Relaxed structures from a DFT study of atomic I adsorbed on Si-terminated CoSi2(111) precovered with 6.3 I per nm²

They can include metastable forms and reference structures, such as a clean host or a free molecule. Learned potentials proposed many of the starting structures, and made any amorphous part.

A slab (Co36I8Si72), relaxed in rev-vdW-DF2 with the first 54 atoms held:
116
Lattice="11.3475 0 0 -5.6737 9.8272 0 0 0 27.5" pbc="T T F"
Si 0 2.184 6
Si 3.783 2.184 6
Si 7.565 2.184 6
Si -1.891 5.46 6
Si 1.891 5.46 6
Si 5.674 5.46 6
Si -3.782 8.735 6
Si 0 8.735 6
Si 3.783 8.735 6
Co 1.891 1.092 6.772
Co 5.674 1.092 6.772
Co 9.456 1.092 6.772
Co 0 4.368 6.772
Co 3.783 4.368 6.772
Co 7.565 4.368 6.772
Co -1.891 7.643 6.772
Co 1.891 7.643 6.772
Co 5.674 7.643 6.772
Si 0 0 7.544
Si 3.783 0 7.544
Si 7.565 0 7.544
Si -1.891 3.276 7.544
Si 1.891 3.276 7.544
Si 5.674 3.276 7.544
Si -3.783 6.552 7.544
Si 0 6.552 7.544
Si 3.783 6.552 7.544
Si 1.891 1.092 9.088
Si 5.674 1.092 9.088
Si 9.456 1.092 9.088
Si 0 4.368 9.088
Si 3.783 4.368 9.088
Si 7.565 4.368 9.088
Si -1.891 7.643 9.088
Si 1.891 7.643 9.088
Si 5.674 7.643 9.088
Co 0 0 9.861
Co 3.783 0 9.861
Co 7.565 0 9.861
Co -1.891 3.276 9.861
Co 1.891 3.276 9.861
Co 5.674 3.276 9.861
Co -3.783 6.552 9.861
Co 0 6.552 9.861
Co 3.783 6.552 9.861
Si 0 2.184 10.633
Si 3.783 2.184 10.633
Si 7.565 2.184 10.633
Si -1.891 5.46 10.633
Si 1.891 5.46 10.633
Si 5.674 5.46 10.633
Si -3.782 8.735 10.633
Si 0 8.735 10.633
Si 3.783 8.735 10.633
Si 3.77 0.007 12.171
Si 7.546 0.011 12.171
Si 1.884 3.28 12.171
Si 5.661 3.283 12.171
Si 9.435 3.284 12.17
Si -0.017 6.566 12.17
Si 3.785 6.566 12.167
Si 7.545 6.563 12.166
Si 5.663 9.818 12.167
Co -0.014 2.173 12.931
Co 1.894 5.477 12.931
Co 3.769 2.192 12.972
Co 7.551 2.194 12.978
Co -1.917 5.475 12.953
Co 5.666 5.466 12.98
Co -3.792 8.739 12.98
Co -0.016 8.742 12.978
Co 3.768 8.744 12.976
Si -0.009 4.373 13.632
Si 1.877 1.098 13.703
Si 5.656 1.102 13.719
Si 9.441 1.101 13.703
Si 3.77 4.376 13.703
Si 7.553 4.377 13.723
Si -1.905 7.65 13.723
Si 1.875 7.652 13.703
Si 5.659 7.652 13.713
Si -0.015 2.186 15.186
Si 3.739 2.209 15.239
Si 7.568 2.205 15.244
Si -1.905 5.467 15.211
Si 1.882 5.472 15.186
Si 5.672 5.46 15.242
Si -3.784 8.736 15.242
Si -0.017 8.723 15.244
Si 3.766 8.745 15.236
Co -0.014 4.375 15.932
Co 1.837 1.123 16.074
Co 5.621 1.122 16.073
Co 9.414 1.127 16.076
Co 3.729 4.399 16.074
Co 7.539 4.388 16.114
Co -1.922 7.656 16.114
Co 1.84 7.663 16.076
Co 5.631 7.668 16.085
Si 3.747 0.02 16.547
Si 7.535 0.017 16.528
Si 11.315 0.022 16.526
Si 5.639 3.296 16.547
Si 3.747 6.568 16.526
Si -1.833 3.322 16.577
Si 1.786 3.336 16.561
Si -0.011 6.478 16.577
Si 7.541 6.565 16.563
I 6.285 0.739 18.678
I 2.463 0.8 18.69
I 10.101 0.838 18.674
I 4.321 4.018 18.69
I 8.206 4.034 18.711
I 2.433 7.211 18.674
I -1.282 7.255 18.711
I 6.253 7.309 18.693

A slab (Co36I8Si72), relaxed in rev-vdW-DF2 with the first 54 atoms held:
116
Lattice="11.3475 0 0 -5.6737 9.8272 0 0 0 27.5" pbc="T T F"
Si 0 2.184 6
Si 3.783 2.184 6
Si 7.565 2.184 6
Si -1.891 5.46 6
Si 1.891 5.46 6
Si 5.674 5.46 6
Si -3.782 8.735 6
Si 0 8.735 6
Si 3.783 8.735 6
Co 1.891 1.092 6.772
Co 5.674 1.092 6.772
Co 9.456 1.092 6.772
Co 0 4.368 6.772
Co 3.783 4.368 6.772
Co 7.565 4.368 6.772
Co -1.891 7.643 6.772
Co 1.891 7.643 6.772
Co 5.674 7.643 6.772
Si 0 0 7.544
Si 3.783 0 7.544
Si 7.565 0 7.544
Si -1.891 3.276 7.544
Si 1.891 3.276 7.544
Si 5.674 3.276 7.544
Si -3.783 6.552 7.544
Si 0 6.552 7.544
Si 3.783 6.552 7.544
Si 1.891 1.092 9.088
Si 5.674 1.092 9.088
Si 9.456 1.092 9.088
Si 0 4.368 9.088
Si 3.783 4.368 9.088
Si 7.565 4.368 9.088
Si -1.891 7.643 9.088
Si 1.891 7.643 9.088
Si 5.674 7.643 9.088
Co 0 0 9.861
Co 3.783 0 9.861
Co 7.565 0 9.861
Co -1.891 3.276 9.861
Co 1.891 3.276 9.861
Co 5.674 3.276 9.861
Co -3.783 6.552 9.861
Co 0 6.552 9.861
Co 3.783 6.552 9.861
Si 0 2.184 10.633
Si 3.783 2.184 10.633
Si 7.565 2.184 10.633
Si -1.891 5.46 10.633
Si 1.891 5.46 10.633
Si 5.674 5.46 10.633
Si -3.782 8.735 10.633
Si 0 8.735 10.633
Si 3.783 8.735 10.633
Si 1.897 3.288 12.172
Si 5.664 3.295 12.166
Si 9.445 3.288 12.168
Si 3.774 6.541 12.173
Si 7.561 6.54 12.175
Si -0.006 6.555 12.18
Si -1.896 9.823 12.18
Si 1.881 9.82 12.173
Si 5.671 9.822 12.171
Co 0.006 2.2 12.925
Co 3.789 2.191 12.946
Co 7.538 2.194 12.939
Co -3.787 8.718 12.949
Co -1.895 5.459 12.982
Co 1.887 5.461 12.979
Co 5.668 5.469 12.988
Co -0.006 8.738 12.978
Co 3.781 8.714 12.953
Si 9.45 1.097 13.601
Si 1.885 1.087 13.666
Si 5.663 1.095 13.718
Si -0.004 4.368 13.722
Si 3.775 4.369 13.719
Si 7.556 4.369 13.717
Si -1.901 7.645 13.727
Si 1.884 7.646 13.726
Si 5.668 7.653 13.736
Si -0.003 2.173 15.197
Si 3.771 2.181 15.209
Si 7.544 2.185 15.198
Si 1.886 5.442 15.249
Si 3.811 8.746 15.233
Si -3.832 8.751 15.231
Si -1.888 5.435 15.251
Si 5.669 5.469 15.255
Si -0.023 8.763 15.254
Co 9.433 1.102 15.861
Co 1.856 1.085 15.978
Co 5.63 1.113 16.106
Co -0.025 4.38 16.094
Co 3.743 4.382 16.092
Co 7.535 4.362 16.091
Co -1.941 7.668 16.077
Co 1.85 7.668 16.071
Co 5.635 7.698 16.132
Si 5.648 3.282 16.547
Si 7.543 6.549 16.534
Si -0.025 6.57 16.544
Si 7.616 0.045 16.55
Si 3.677 0.056 16.587
Si 1.874 3.197 16.599
Si 9.458 3.194 16.555
Si 3.759 6.571 16.551
Si -0.066 0.138 16.792
I 6.275 0.759 18.685
I 4.306 3.917 18.687
I 8.186 3.956 18.676
I 0.59 4.06 18.683
I 6.35 7.266 18.668
I -1.316 7.379 18.683
I 2.541 7.379 18.676
I 10.677 0.636 19.3

A slab (Co36I8Si72), relaxed in rev-vdW-DF2 with the first 54 atoms held:
116
Lattice="11.3475 0 0 -5.6737 9.8272 0 0 0 27.5" pbc="T T F"
Si 0 2.184 6
Si 3.783 2.184 6
Si 7.565 2.184 6
Si -1.891 5.46 6
Si 1.891 5.46 6
Si 5.674 5.46 6
Si -3.782 8.735 6
Si 0 8.735 6
Si 3.783 8.735 6
Co 1.891 1.092 6.772
Co 5.674 1.092 6.772
Co 9.456 1.092 6.772
Co 0 4.368 6.772
Co 3.783 4.368 6.772
Co 7.565 4.368 6.772
Co -1.891 7.643 6.772
Co 1.891 7.643 6.772
Co 5.674 7.643 6.772
Si 0 0 7.544
Si 3.783 0 7.544
Si 7.565 0 7.544
Si -1.891 3.276 7.544
Si 1.891 3.276 7.544
Si 5.674 3.276 7.544
Si -3.783 6.552 7.544
Si 0 6.552 7.544
Si 3.783 6.552 7.544
Si 1.891 1.092 9.088
Si 5.674 1.092 9.088
Si 9.456 1.092 9.088
Si 0 4.368 9.088
Si 3.783 4.368 9.088
Si 7.565 4.368 9.088
Si -1.891 7.643 9.088
Si 1.891 7.643 9.088
Si 5.674 7.643 9.088
Co 0 0 9.861
Co 3.783 0 9.861
Co 7.565 0 9.861
Co -1.891 3.276 9.861
Co 1.891 3.276 9.861
Co 5.674 3.276 9.861
Co -3.783 6.552 9.861
Co 0 6.552 9.861
Co 3.783 6.552 9.861
Si 0 2.184 10.633
Si 3.783 2.184 10.633
Si 7.565 2.184 10.633
Si -1.891 5.46 10.633
Si 1.891 5.46 10.633
Si 5.674 5.46 10.633
Si -3.782 8.735 10.633
Si 0 8.735 10.633
Si 3.783 8.735 10.633
Si 0.007 0.012 12.172
Si 3.774 0.019 12.166
Si 7.555 0.012 12.168
Si 1.884 3.265 12.173
Si 5.671 3.264 12.175
Si 9.451 3.278 12.18
Si -0.009 6.544 12.173
Si 3.781 6.546 12.171
Si 7.562 6.546 12.18
Co 5.67 5.441 12.95
Co -3.775 8.742 12.946
Co -0.025 8.744 12.939
Co 3.79 8.751 12.925
Co -0.003 2.184 12.979
Co 3.778 2.192 12.989
Co 7.563 2.182 12.982
Co 1.891 5.437 12.953
Co -1.896 5.462 12.978
Si 1.886 7.647 13.602
Si 1.886 1.093 13.719
Si 5.666 1.092 13.717
Si 9.454 1.091 13.722
Si -0.006 4.37 13.726
Si 3.779 4.377 13.736
Si 7.556 4.369 13.727
Si -1.901 7.645 13.718
Si 5.67 7.638 13.666
Si -0.003 2.165 15.25
Si 1.922 5.468 15.234
Si 5.626 5.474 15.231
Si -3.791 8.731 15.21
Si -0.018 8.734 15.199
Si 3.782 8.723 15.197
Si 3.78 2.192 15.256
Si 7.57 2.158 15.251
Si -1.913 5.486 15.254
Co 1.872 7.651 15.862
Co 5.642 7.636 15.977
Co 1.854 1.105 16.092
Co 5.647 1.085 16.092
Co 9.434 1.103 16.094
Co -0.039 4.39 16.072
Co 3.746 4.42 16.131
Co 7.517 4.39 16.077
Co -1.932 7.663 16.106
Si 3.76 0.005 16.548
Si 5.654 3.272 16.534
Si 9.433 3.293 16.544
Si 1.87 3.293 16.551
Si 0.054 6.595 16.551
Si 7.462 6.606 16.587
Si 1.896 9.744 16.556
Si 5.659 9.747 16.599
Si 3.72 6.688 16.792
I 2.418 0.641 18.688
I 6.297 0.68 18.677
I 10.049 0.784 18.683
I 4.462 3.99 18.668
I 0.653 4.102 18.676
I 8.143 4.103 18.684
I -1.286 7.31 18.686
I 3.117 7.186 19.3

A slab (Co36I7Si72), relaxed in rev-vdW-DF2 with the first 54 atoms held:
115
Lattice="11.3475 0 0 -5.6737 9.8272 0 0 0 27.5" pbc="T T F"
Si 0 2.184 6
Si 3.783 2.184 6
Si 7.565 2.184 6
Si -1.891 5.46 6
Si 1.891 5.46 6
Si 5.674 5.46 6
Si -3.782 8.735 6
Si 0 8.735 6
Si 3.783 8.735 6
Co 1.891 1.092 6.772
Co 5.674 1.092 6.772
Co 9.456 1.092 6.772
Co 0 4.368 6.772
Co 3.783 4.368 6.772
Co 7.565 4.368 6.772
Co -1.891 7.643 6.772
Co 1.891 7.643 6.772
Co 5.674 7.643 6.772
Si 0 0 7.544
Si 3.783 0 7.544
Si 7.565 0 7.544
Si -1.891 3.276 7.544
Si 1.891 3.276 7.544
Si 5.674 3.276 7.544
Si -3.783 6.552 7.544
Si 0 6.552 7.544
Si 3.783 6.552 7.544
Si 1.891 1.092 9.088
Si 5.674 1.092 9.088
Si 9.456 1.092 9.088
Si 0 4.368 9.088
Si 3.783 4.368 9.088
Si 7.565 4.368 9.088
Si -1.891 7.643 9.088
Si 1.891 7.643 9.088
Si 5.674 7.643 9.088
Co 0 0 9.861
Co 3.783 0 9.861
Co 7.565 0 9.861
Co -1.891 3.276 9.861
Co 1.891 3.276 9.861
Co 5.674 3.276 9.861
Co -3.783 6.552 9.861
Co 0 6.552 9.861
Co 3.783 6.552 9.861
Si 0 2.184 10.633
Si 3.783 2.184 10.633
Si 7.565 2.184 10.633
Si -1.891 5.46 10.633
Si 1.891 5.46 10.633
Si 5.674 5.46 10.633
Si -3.782 8.735 10.633
Si 0 8.735 10.633
Si 3.783 8.735 10.633
Si 3.775 0.004 12.178
Si 7.541 0.008 12.178
Si 1.902 3.287 12.172
Si 5.66 3.284 12.172
Si 9.431 3.29 12.173
Si 3.795 6.544 12.166
Si -0.019 6.568 12.178
Si 7.551 6.559 12.172
Si 5.669 9.813 12.172
Co 0 2.184 12.894
Co 1.899 5.479 12.936
Co 3.769 8.719 12.936
Co 3.779 2.19 12.979
Co 7.539 2.197 12.968
Co -1.916 5.476 12.969
Co 5.677 5.457 12.994
Co -3.79 8.735 12.979
Co -0.016 8.744 12.99
Si 9.451 1.093 13.636
Si -0.004 4.371 13.636
Si 1.881 1.098 13.695
Si 3.774 4.376 13.715
Si 7.56 4.371 13.745
Si 5.662 7.647 13.715
Si -1.907 7.652 13.75
Si 1.875 7.652 13.71
Si 5.659 1.101 13.75
Si -0.01 2.19 15.146
Si 7.568 2.199 15.238
Si -1.903 5.449 15.238
Si 1.881 5.478 15.194
Si 3.762 8.735 15.194
Si 3.75 2.21 15.252
Si 5.688 5.451 15.262
Si -0.008 8.74 15.267
Si -3.821 8.75 15.252
Co 9.443 1.1 15.935
Co -0.013 4.375 15.936
Co 1.83 1.127 16.049
Co 5.627 1.117 16.134
Co 3.735 4.401 16.089
Co -1.936 7.671 16.134
Co 1.838 7.674 16.088
Co 5.621 7.668 16.089
Co 7.566 4.367 16.159
Si 3.742 6.575 16.524
Si 3.721 0.035 16.562
Si 7.616 0.048 16.586
Si 11.243 0.063 16.558
Si -1.793 3.219 16.626
Si 1.785 3.334 16.558
Si 5.65 3.297 16.583
Si -0.017 6.484 16.585
Si 7.535 6.561 16.582
I 6.278 0.762 18.72
I 2.177 0.928 18.699
I 4.306 4.033 18.704
I -1.304 7.287 18.72
I 2.465 7.309 18.673
I 6.225 7.36 18.703
I 8.291 3.949 18.754
